Relaxed structures: Fm-3m LiI(110) on R3m GeTe(11-20)

1 cell of LiI(110) on 1 of GeTe(11-20), with [1-10] along [1-10-1]; the film is strained by +4.0% and −1.1% in the plane and −0.5% along its normal. The learned potential PET-MAD placed the film on the substrate, for up to three pairs of terminations. DFT then relaxed up to 6 Å on each side of the interface, with the rest of the substrate held and the rest of the film rigid, and the same atoms of each slab alone.

The interface (11 Ge, 9 I, 9 Li and 11 Te atoms), relaxed in r2SCAN+rVV10:
40
Lattice="4.3195 0 0 0.281 6.0019 0 0 0 53.76" pbc="T T F"
Te 4.105 2.761 6.939
Ge 4.02 0.068 7.208
Ge 2.08 2.937 8.819
Te 2.084 5.783 9.013
Te 4.142 2.795 11.206
Ge 4.233 0.078 11.285
Ge 2.281 2.988 13.269
Te 2.133 5.795 13.269
Te 4.152 2.794 15.358
Ge 4.582 5.989 15.358
Ge 2.281 2.988 17.446
Te 2.133 5.795 17.446
Te 4.152 2.794 19.534
Ge 4.582 5.989 19.534
Ge 2.281 2.988 21.623
Te 2.133 5.795 21.623
Ge 4.249 0.032 23.65
Te 4.128 2.792 23.719
Te 2.094 5.776 25.824
Ge 2.176 2.931 25.883
Ge 4.082 0.011 27.713
Te 4.056 2.729 27.916
Li 2.055 2.832 30.128
I 1.981 5.791 30.143
I 4.099 2.814 32.195
Li 4.246 5.826 32.233
Li 1.959 2.825 34.313
I 2.091 5.821 34.293
I 4.113 2.821 36.392
Li 4.253 5.822 36.392
Li 1.953 2.821 38.491
I 2.094 5.822 38.491
I 4.113 2.821 40.591
Li 4.253 5.822 40.591
Li 1.952 2.827 42.567
I 2.091 5.818 42.656
I 4.113 2.827 44.7
Li 4.265 5.834 44.997
Li 1.953 2.827 46.439
I 2.103 5.817 46.882

The strained slab of Fm-3m LiI(110) alone (9 I and 9 Li atoms), relaxed in r2SCAN+rVV10:
18
Lattice="4.3195 0 0 0.281 6.0019 0 0 0 30.24" pbc="T T F"
I 2.105 5.83 6.729
Li 1.968 3 7.187
Li 4.277 5.848 8.606
I 4.126 2.825 8.905
I 2.095 5.826 10.96
Li 1.939 2.86 11.059
I 4.11 2.829 13.021
Li 4.25 5.83 13.021
Li 1.95 2.829 15.121
I 2.09 5.83 15.121
I 4.11 2.829 17.22
Li 4.25 5.83 17.22
Li 1.948 2.835 19.196
I 2.088 5.825 19.285
I 4.11 2.834 21.329
Li 4.262 5.841 21.626
Li 1.95 2.835 23.068
I 2.1 5.825 23.511
